Relaxed surfaces of YScO2 (R-3m)

Miller indices refer to the conventional cell with roughly a = 3.5 Å, c = 18.2 Å. A slab's termination, or an adsorbate's site, needn't be the most stable one. Unless it was free, the lattice is the bulk crystal's, which may come from another functional.

A (01-12) slab (10 O, 5 Sc and 5 Y atoms), relaxed in PBEsol:
20
Lattice="3.5361 0 0 0 6.3744 0 0 0 28.1825" pbc="T T F"
O 0 0.346 7.714
Y 1.768 5.55 8.364
Sc 0 2.146 8.483
O 0 4.115 8.822
O 1.768 5.691 10.537
Sc 1.768 1.233 11.194
Y 0 4.37 11.176
O 1.768 3.121 11.84
O 0 4.73 13.434
Sc 0 0.245 14.091
Y 1.768 3.432 14.091
O 0 2.135 14.748
O 1.768 3.743 16.342
Y 0 2.494 17.007
Sc 1.768 5.631 16.988
O 1.768 1.173 17.645
O 0 2.749 19.361
Sc 0 4.718 19.7
Y 1.768 1.314 19.818
O 0 0.144 20.469

A (01-12) slab with ScY beyond the crystal's formula (14 O, 8 Sc and 8 Y atoms), relaxed in PBEsol:
30
Lattice="3.5361 0 0 0 12.7488 0 0 0 25.2814" pbc="T T F"
O 0 6.783 7.725
Sc 0 2.319 8.361
Y 1.768 5.622 8.356
Y 1.768 11.886 8.419
Sc 0 8.584 8.459
O 0 10.606 8.74
O 0 4.171 8.839
O 1.768 5.72 10.549
O 1.768 12.039 10.544
Sc 1.768 1.282 11.039
Y 0 4.394 11.184
Sc 1.768 7.645 11.16
Y 0 10.736 11.19
O 1.768 3.114 11.844
O 1.768 9.502 11.88
O 0 4.731 13.438
O 0 11.092 13.401
Sc 0 0.2 14.122
Y 1.768 3.451 14.098
Y 1.768 9.857 14.091
Sc 0 6.563 14.243
O 0 2.125 14.732
O 0 8.555 14.738
O 1.768 3.674 16.442
O 1.768 9.987 16.541
Sc 1.768 12.01 16.823
Y 0 2.223 16.926
Sc 1.768 5.526 16.92
Y 0 8.707 16.863
O 1.768 1.062 17.556

A (01-12) slab with ScY beyond the crystal's formula (14 O, 8 Sc and 8 Y atoms), relaxed in PBEsol:
30
Lattice="6.3744 0 0 0 7.0721 0 0 0 25.2814" pbc="T T F"
O 0.333 7.068 7.677
Y 5.543 1.701 8.383
Y 5.539 5.367 8.384
Sc 2.162 7.063 8.382
Sc 2.333 3.541 8.452
O 4.137 0.001 8.815
O 4.213 3.533 8.837
O 5.692 1.719 10.55
O 5.694 5.352 10.556
Sc 1.271 1.823 11.089
Sc 1.278 5.247 11.083
Y 4.317 0 11.177
Y 4.426 3.534 11.195
O 3.116 1.786 11.846
O 3.112 5.286 11.877
O 4.733 0.018 13.404
O 4.729 3.518 13.435
Y 3.419 1.77 14.087
Y 3.527 5.304 14.104
Sc 0.193 0.057 14.198
Sc 0.2 3.481 14.192
O 2.153 3.585 14.731
O 2.151 7.024 14.726
O 3.632 1.771 16.445
O 3.708 5.303 16.466
Sc 5.512 1.763 16.83
Y 2.302 3.603 16.898
Sc 5.683 5.313 16.9
Y 2.306 7.009 16.897
O 1.138 5.308 17.605
